Relaxed structures from a DFT study of Au on Ga's site in GaN (P63mc)

They can include metastable forms and reference structures, such as a clean host or a free molecule. Learned potentials proposed many of the starting structures, and made any amorphous part.

A periodic cell (AuGa149N150, net moment 2 μB), relaxed in r2SCAN:
300
Lattice="15.919 0 0 -7.9595 13.7863 0 0 0 15.5531" pbc="T T T"
Ga 3.217 1.823 0.004
Ga 6.383 1.838 0.002
Ga 9.548 1.842 0.001
Ga 12.718 1.862 0.008
Ga 1.595 4.632 0.004
Ga 4.768 4.591 -0.002
Ga 7.952 4.595 0
Ga 11.128 4.602 0
Ga -1.644 4.663 0.012
Ga 6.363 7.347 0
Ga 9.542 7.348 0.001
Ga -3.202 7.373 0.004
Ga 3.19 7.366 0.002
Ga -4.768 10.085 0.004
Ga -1.59 10.111 -0.001
Ga 1.594 10.115 -0.001
Ga 4.777 10.106 0.001
Ga 7.957 10.094 0
Ga -6.336 12.789 0.012
Ga 6.379 12.842 0.008
Ga 0.005 12.868 -0.001
Ga 3.189 12.871 -0.001
N 3.19 1.833 1.956
N 6.372 1.838 1.955
N 9.551 1.84 1.954
N 12.733 1.844 1.956
N -1.605 4.611 1.962
N 1.59 4.604 1.956
N 4.77 4.593 1.953
N 7.955 4.595 1.954
N 11.138 4.597 1.955
N 6.364 7.35 1.954
N -3.192 7.357 1.958
N -0.002 7.357 1.953
N 3.185 7.357 1.955
N 9.546 7.35 1.954
N -4.776 10.101 1.958
N -1.593 10.11 1.953
N 1.594 10.112 1.953
N 4.777 10.109 1.954
N 7.958 10.106 1.955
N -6.361 12.85 1.962
N -3.182 12.864 1.953
N 0.003 12.868 1.953
N 3.187 12.87 1.953
N 6.371 12.863 1.956
N 0.005 1.842 2.12
Ga 1.618 0.895 2.606
Ga 4.783 0.915 2.594
Ga 7.961 0.919 2.594
Ga 11.14 0.921 2.594
Ga 14.306 0.908 2.602
Ga -0.008 3.712 2.607
Ga 3.178 3.673 2.593
Ga 6.364 3.676 2.593
Ga 9.547 3.678 2.594
Ga 12.731 3.681 2.599
Ga -1.598 6.447 2.599
Ga 1.592 6.443 2.594
Ga 4.773 6.431 2.593
Ga 7.955 6.432 2.594
Ga 11.139 6.435 2.595
Ga -3.183 9.192 2.598
Ga 0.001 9.194 2.591
Ga 3.184 9.193 2.594
Ga 6.366 9.187 2.593
Ga 9.55 9.187 2.595
Ga -4.767 11.937 2.599
Ga -1.589 11.948 2.591
Ga 1.594 11.95 2.592
Ga 4.775 11.946 2.594
Ga 7.961 11.943 2.599
N 4.778 0.918 4.547
N 7.96 0.919 4.547
N 11.142 0.92 4.546
N 3.181 3.675 4.547
N 6.365 3.676 4.546
N 9.549 3.677 4.546
N 1.592 6.437 4.547
N 4.774 6.433 4.546
N 7.957 6.433 4.546
N 11.141 6.434 4.547
N -3.183 9.192 4.549
N 0.001 9.193 4.545
N 3.184 9.192 4.547
N 6.366 9.189 4.546
N 9.55 9.189 4.547
N -1.59 11.948 4.545
N 1.593 11.949 4.545
N 4.776 11.947 4.546
N 1.6 0.912 4.561
N 14.32 0.916 4.557
N -0.003 3.688 4.561
N 12.733 3.678 4.551
N -1.594 6.439 4.55
N -4.772 11.944 4.55
N 7.959 11.946 4.551
Ga 0.001 1.839 5.179
Ga 3.189 1.838 5.19
Ga 6.369 1.838 5.185
Ga 9.55 1.839 5.185
Ga 12.731 1.84 5.19
Ga -1.597 4.602 5.192
Ga 1.594 4.601 5.19
Ga 4.774 4.595 5.184
Ga 7.957 4.595 5.185
Ga 11.139 4.597 5.186
Ga -3.187 7.355 5.187
Ga 0 7.357 5.186
Ga 3.184 7.355 5.185
Ga 6.365 7.351 5.185
Ga 9.548 7.351 5.186
Ga -4.776 10.107 5.187
Ga -1.591 10.111 5.186
Ga 1.592 10.112 5.185
Ga 4.775 10.109 5.185
Ga 7.958 10.106 5.185
Ga -6.365 12.86 5.191
Ga -3.181 12.866 5.186
Ga 0.001 12.867 5.185
Ga 3.184 12.868 5.184
Ga 6.367 12.864 5.19
N 0 1.839 7.135
N 3.185 1.838 7.141
N 6.368 1.838 7.138
N 9.551 1.839 7.138
N 12.734 1.839 7.141
N -1.595 4.598 7.142
N 1.592 4.598 7.141
N 4.775 4.595 7.136
N 7.957 4.595 7.138
N 11.139 4.597 7.137
N -3.187 7.354 7.138
N 0 7.355 7.137
N 3.184 7.354 7.138
N 6.366 7.352 7.138
N 9.549 7.352 7.138
N -4.777 10.108 7.138
N -1.592 10.111 7.138
N 1.592 10.111 7.138
N 4.775 10.11 7.138
N 7.958 10.107 7.137
N -6.367 12.864 7.142
N -3.182 12.866 7.137
N 0.001 12.867 7.138
N 3.184 12.868 7.137
N 6.367 12.867 7.141
Ga 1.591 0.919 7.775
Ga 4.778 0.917 7.777
Ga 7.96 0.919 7.777
Ga 11.142 0.919 7.776
Ga 14.329 0.921 7.777
Ga -0.001 3.677 7.775
Ga 3.184 3.677 7.776
Ga 6.366 3.676 7.777
Ga 9.549 3.677 7.777
Ga 12.731 3.679 7.774
Ga -1.593 6.438 7.775
Ga 1.591 6.437 7.777
Ga 4.774 6.433 7.777
Ga 7.957 6.433 7.777
Ga 11.141 6.434 7.777
Ga -3.184 9.191 7.777
Ga 0 9.193 7.778
Ga 3.183 9.192 7.777
Ga 6.366 9.189 7.777
Ga 9.55 9.189 7.777
Ga -4.773 11.945 7.775
Ga -1.591 11.948 7.778
Ga 1.592 11.949 7.777
Ga 4.774 11.948 7.776
Ga 7.959 11.944 7.774
N 1.592 0.917 9.73
N 4.778 0.917 9.728
N 7.96 0.919 9.729
N 11.142 0.919 9.728
N 14.329 0.921 9.732
N -0.002 3.678 9.73
N 3.183 3.677 9.726
N 6.365 3.676 9.729
N 9.548 3.677 9.729
N 12.729 3.679 9.723
N -1.594 6.44 9.725
N 1.59 6.438 9.728
N 4.773 6.432 9.73
N 7.957 6.432 9.73
N 11.141 6.434 9.728
N -3.183 9.192 9.728
N 0 9.193 9.73
N 3.183 9.192 9.729
N 6.366 9.189 9.729
N 9.55 9.189 9.728
N -4.771 11.944 9.725
N -1.591 11.948 9.73
N 1.593 11.949 9.73
N 4.774 11.948 9.728
N 7.958 11.942 9.723
Ga 0.004 1.841 10.37
Ga 3.188 1.838 10.362
Ga 6.368 1.837 10.368
Ga 9.551 1.839 10.368
Ga 12.732 1.842 10.36
Ga -1.6 4.602 10.356
Ga 1.594 4.599 10.362
Ga 4.774 4.595 10.37
Ga 7.956 4.595 10.369
Ga 11.139 4.597 10.368
Ga -3.187 7.354 10.367
Ga -0.002 7.355 10.37
Ga 3.183 7.354 10.368
Ga 6.365 7.351 10.369
Ga 9.549 7.352 10.368
Ga -4.776 10.107 10.367
Ga -1.592 10.11 10.369
Ga 1.592 10.111 10.369
Ga 4.775 10.11 10.368
Ga 7.958 10.106 10.368
Ga -6.367 12.857 10.356
Ga -3.183 12.865 10.37
Ga 0.001 12.867 10.369
Ga 3.184 12.868 10.369
Ga 6.369 12.863 10.36
N 0.009 1.844 12.337
N 3.194 1.839 12.311
N 6.371 1.838 12.32
N 9.552 1.839 12.32
N 12.73 1.846 12.311
N -1.612 4.61 12.301
N 1.597 4.604 12.311
N 4.772 4.593 12.323
N 7.955 4.594 12.321
N 11.136 4.598 12.321
N 6.364 7.35 12.321
N -3.192 7.356 12.317
N -0.003 7.355 12.323
N 3.184 7.356 12.32
N 9.546 7.35 12.321
N -4.777 10.102 12.317
N -1.592 10.11 12.321
N 1.593 10.112 12.322
N 4.776 10.11 12.32
N 7.957 10.103 12.321
N -6.366 12.843 12.3
N -3.184 12.864 12.322
N 0.002 12.868 12.322
N 3.187 12.87 12.323
N 6.372 12.86 12.311
Ga 1.617 0.889 12.938
Ga 14.321 0.916 12.927
Ga -0.014 3.713 12.938
Ga 4.781 0.917 12.961
Ga 7.962 0.919 12.959
Ga 11.144 0.923 12.96
Ga 3.177 3.673 12.959
Ga 6.364 3.674 12.961
Ga 9.547 3.677 12.96
Ga 12.73 3.683 12.957
Ga -1.601 6.443 12.963
Ga 1.592 6.44 12.961
Ga 4.772 6.432 12.961
Ga 7.955 6.432 12.96
Ga 11.139 6.436 12.96
Ga -3.185 9.191 12.959
Ga 0 9.193 12.961
Ga 3.184 9.193 12.96
Ga 6.366 9.187 12.96
Ga 9.551 9.187 12.96
Ga -4.772 11.936 12.962
Ga -1.59 11.948 12.961
Ga 4.779 11.948 12.96
Ga 7.963 11.941 12.957
Ga 1.595 11.95 12.961
N 1.794 0.741 14.854
N 14.195 0.844 14.862
N 4.812 0.912 14.913
N 7.968 0.918 14.913
N 11.135 0.924 14.914
N 3.17 3.669 14.915
N 6.362 3.675 14.915
N 9.543 3.678 14.914
N 12.722 3.69 14.913
N -0.054 3.939 14.855
N 4.772 6.43 14.915
N 7.953 6.43 14.913
N 11.134 6.438 14.914
N -1.621 6.49 14.912
N 1.603 6.468 14.913
N -3.18 9.193 14.911
N 0.004 9.201 14.914
N 3.187 9.199 14.913
N 6.364 9.183 14.914
N 9.55 9.182 14.914
N -4.742 11.895 14.912
N -1.582 11.947 14.914
N 4.775 11.939 14.914
N 7.965 11.93 14.913
N 1.598 11.952 14.914
Au 0.12 1.906 15.483
Ga -0.006 7.363 15.549
Ga -3.178 12.857 15.549

A periodic cell (AuGa149N150, charge -1, net moment 1 μB), relaxed in r2SCAN:
300
Lattice="15.919 0 0 -7.9595 13.7863 0 0 0 15.5531" pbc="T T T"
Ga 6.382 1.841 0.002
Ga 9.536 1.841 0.002
Ga 7.959 4.599 0
Ga -3.194 7.365 0.002
Ga 3.193 7.365 0.002
Ga 6.37 7.351 0
Ga 9.548 7.351 0
Ga -4.771 10.096 0.002
Ga 4.769 10.096 0.002
N 3.194 1.839 1.957
N 6.373 1.841 1.958
N 9.545 1.841 1.959
N 12.723 1.839 1.957
N -1.599 4.605 1.957
N 1.597 4.605 1.957
N 4.776 4.596 1.955
N 7.959 4.597 1.955
N 11.141 4.596 1.955
N -3.19 7.356 1.959
N -0.001 7.354 1.953
N 3.188 7.356 1.959
N 6.369 7.352 1.955
N 9.549 7.352 1.955
N -4.776 10.104 1.958
N -1.593 10.11 1.954
N 1.592 10.11 1.954
N 4.775 10.104 1.959
N 7.959 10.108 1.955
N -6.363 12.857 1.957
N -3.183 12.867 1.953
N -0.001 12.868 1.954
N 3.182 12.867 1.953
N 6.362 12.857 1.957
N -0.001 1.838 2.149
Ga 1.613 0.907 2.597
Ga 4.78 0.919 2.59
Ga 7.959 0.919 2.595
Ga 11.138 0.919 2.59
Ga 14.304 0.906 2.598
Ga -0.001 3.702 2.598
Ga 3.18 3.675 2.59
Ga 6.367 3.678 2.592
Ga 9.551 3.678 2.592
Ga 12.738 3.675 2.59
Ga -1.595 6.438 2.59
Ga 1.593 6.438 2.59
Ga 4.776 6.433 2.592
Ga 7.959 6.434 2.593
Ga 11.142 6.433 2.592
Ga -3.184 9.191 2.595
Ga -0.001 9.19 2.589
Ga 3.183 9.191 2.595
Ga 6.368 9.19 2.592
Ga 9.55 9.191 2.592
Ga -4.774 11.944 2.59
Ga -1.593 11.948 2.589
Ga 1.592 11.948 2.589
Ga 4.772 11.944 2.59
Ga 7.959 11.952 2.59
N 4.779 0.918 4.547
N 7.959 0.918 4.549
N 11.138 0.918 4.547
N 3.184 3.677 4.548
N 6.368 3.677 4.547
N 9.55 3.677 4.547
N 12.734 3.677 4.548
N -1.594 6.438 4.547
N 1.593 6.438 4.547
N 4.776 6.434 4.547
N 7.959 6.434 4.547
N 11.142 6.434 4.547
N -3.183 9.192 4.549
N -0.001 9.192 4.545
N 3.182 9.192 4.549
N 6.367 9.19 4.547
N 9.551 9.19 4.547
N -4.773 11.945 4.547
N -1.591 11.948 4.545
N 1.59 11.948 4.545
N 4.772 11.945 4.547
N 7.959 11.947 4.548
N 1.604 0.912 4.561
N 14.314 0.912 4.562
N -0.001 3.691 4.562
Ga -0.001 1.838 5.168
Ga 3.187 1.838 5.187
Ga 6.368 1.838 5.184
Ga 9.55 1.838 5.184
Ga 12.73 1.838 5.187
Ga -1.595 4.599 5.187
Ga 1.593 4.599 5.187
Ga 4.775 4.596 5.183
Ga 7.959 4.596 5.185
Ga 11.143 4.596 5.183
Ga -3.185 7.354 5.184
Ga -0.001 7.354 5.183
Ga 3.184 7.354 5.184
Ga 6.367 7.353 5.185
Ga 9.551 7.353 5.185
Ga -4.776 10.109 5.184
Ga -1.592 10.111 5.184
Ga 1.59 10.111 5.184
Ga 4.775 10.109 5.184
Ga 7.959 10.11 5.183
Ga -6.366 12.864 5.187
Ga -3.183 12.867 5.183
Ga -0.001 12.866 5.184
Ga 3.182 12.867 5.183
Ga 6.365 12.864 5.187
N -0.001 1.838 7.13
N 3.186 1.839 7.14
N 6.368 1.839 7.137
N 9.549 1.839 7.137
N 12.732 1.839 7.14
N -1.595 4.598 7.14
N 1.593 4.598 7.14
N 4.778 4.597 7.135
N 7.959 4.596 7.138
N 11.14 4.597 7.135
N -3.186 7.354 7.137
N -0.001 7.355 7.136
N 3.184 7.354 7.137
N 6.367 7.353 7.138
N 9.55 7.353 7.138
N -4.776 10.109 7.137
N -1.592 10.11 7.138
N 1.591 10.11 7.138
N 4.775 10.109 7.137
N 7.959 10.107 7.135
N -6.367 12.864 7.14
N -3.183 12.866 7.136
N -0.001 12.867 7.138
N 3.181 12.866 7.136
N 6.366 12.864 7.14
Ga 1.589 0.92 7.774
Ga 4.777 0.918 7.776
Ga 7.959 0.919 7.777
Ga 11.141 0.918 7.776
Ga 14.329 0.92 7.774
Ga -0.001 3.674 7.774
Ga 3.185 3.678 7.774
Ga 6.367 3.677 7.777
Ga 9.551 3.677 7.777
Ga 12.732 3.678 7.774
Ga -1.592 6.436 7.776
Ga 1.591 6.436 7.776
Ga 4.775 6.434 7.777
Ga 7.959 6.434 7.778
Ga 11.143 6.434 7.777
Ga -3.184 9.191 7.777
Ga -0.001 9.191 7.779
Ga 3.183 9.191 7.777
Ga 6.367 9.191 7.777
Ga 9.551 9.191 7.777
Ga -4.775 11.947 7.776
Ga -1.593 11.948 7.779
Ga 1.591 11.948 7.779
Ga 4.773 11.947 7.776
Ga 7.959 11.946 7.774
N 1.591 0.919 9.726
N 4.779 0.917 9.725
N 7.959 0.919 9.729
N 11.139 0.917 9.725
N 14.327 0.919 9.726
N -0.001 3.676 9.726
N 3.187 3.679 9.72
N 6.368 3.677 9.728
N 9.55 3.677 9.729
N 12.73 3.679 9.721
N -1.592 6.438 9.725
N 1.591 6.438 9.725
N 4.776 6.434 9.728
N 7.959 6.434 9.73
N 11.142 6.434 9.729
N -3.184 9.191 9.729
N -0.001 9.191 9.731
N 3.183 9.191 9.729
N 6.367 9.19 9.729
N 9.551 9.19 9.728
N -4.773 11.946 9.725
N -1.592 11.948 9.731
N 1.591 11.948 9.731
N 4.771 11.946 9.725
N 7.959 11.943 9.72
Ga -0.001 1.838 10.38
Ga 3.187 1.841 10.361
Ga 6.367 1.838 10.37
Ga 9.551 1.838 10.37
Ga 12.731 1.841 10.362
Ga -1.596 4.597 10.362
Ga 1.595 4.597 10.361
Ga 4.775 4.596 10.37
Ga 7.959 4.595 10.37
Ga 11.143 4.596 10.37
Ga -3.184 7.353 10.37
Ga -0.001 7.351 10.373
Ga 3.183 7.353 10.37
Ga 6.367 7.353 10.37
Ga 9.551 7.353 10.37
Ga -4.776 10.11 10.37
Ga -1.593 10.11 10.372
Ga 1.591 10.11 10.372
Ga 4.775 10.11 10.37
Ga 7.959 10.11 10.37
Ga -6.369 12.863 10.361
Ga -3.186 12.868 10.373
Ga -0.001 12.867 10.372
Ga 3.184 12.868 10.373
Ga 6.367 12.863 10.362
N -0.001 1.838 12.335
N 3.197 1.846 12.301
N 6.37 1.84 12.319
N 9.548 1.84 12.319
N 12.721 1.846 12.301
N -1.606 4.603 12.301
N 1.605 4.604 12.301
N 4.78 4.598 12.321
N 7.959 4.596 12.321
N 11.138 4.598 12.321
N -3.187 7.355 12.319
N -0.001 7.351 12.324
N 3.186 7.355 12.319
N 6.368 7.352 12.321
N 9.55 7.352 12.321
N -4.776 10.107 12.319
N -1.593 10.11 12.323
N 1.591 10.11 12.323
N 4.775 10.107 12.319
N 7.959 10.105 12.321
N -6.368 12.851 12.301
N -3.186 12.868 12.324
N -0.001 12.867 12.323
N 3.184 12.868 12.324
N 6.367 12.851 12.301
Ga 1.613 0.907 12.957
Ga 4.775 0.923 12.969
Ga 7.959 0.921 12.963
Ga 11.143 0.923 12.969
Ga 14.305 0.907 12.957
Ga 0 3.701 12.957
Ga 3.182 3.676 12.959
Ga 6.367 3.676 12.962
Ga 9.551 3.676 12.962
Ga 12.736 3.676 12.959
Ga -1.596 6.432 12.969
Ga 1.595 6.432 12.969
Ga 4.775 6.434 12.962
Ga 7.959 6.434 12.961
Ga 11.143 6.434 12.962
Ga -3.186 9.19 12.963
Ga -0.001 9.189 12.965
Ga 3.184 9.19 12.963
Ga 6.367 9.191 12.962
Ga 9.551 9.191 12.962
Ga -4.78 11.946 12.969
Ga -1.594 11.949 12.965
Ga 1.593 11.949 12.965
Ga 4.778 11.946 12.969
Ga 7.959 11.95 12.959
N 1.832 0.78 14.839
N 14.086 0.78 14.84
N 0 3.955 14.84
N 4.825 0.921 14.916
N 7.959 0.918 14.914
N 11.093 0.921 14.916
N 3.193 3.682 14.911
N 6.373 3.68 14.916
N 9.545 3.68 14.916
N 12.725 3.682 14.911
N 4.781 6.437 14.916
N 7.959 6.434 14.914
N 11.137 6.436 14.916
N -1.619 6.476 14.916
N 1.617 6.476 14.916
N -3.184 9.191 14.914
N -0.001 9.195 14.916
N 3.182 9.192 14.914
N 6.368 9.184 14.916
N 9.55 9.184 14.916
N -4.753 11.905 14.916
N -1.589 11.946 14.916
N 1.587 11.946 14.916
N 4.752 11.904 14.916
N 7.959 11.937 14.911
Au -0.001 1.838 15.54
Ga 3.211 1.836 15.55
Ga -0.001 7.349 15.545
Ga -6.353 12.845 15.55
Ga -3.187 12.869 15.545
Ga 3.186 12.869 15.545
Ga 12.707 1.836 15.55
Ga -1.605 4.62 15.55
Ga 1.604 4.621 15.55
Ga 4.777 4.596 15.551
Ga 11.141 4.596 15.551
Ga -1.593 10.11 15.551
Ga 1.592 10.11 15.551
Ga 7.959 10.108 15.551
Ga 6.351 12.844 15.55
Ga -0.001 12.868 15.551
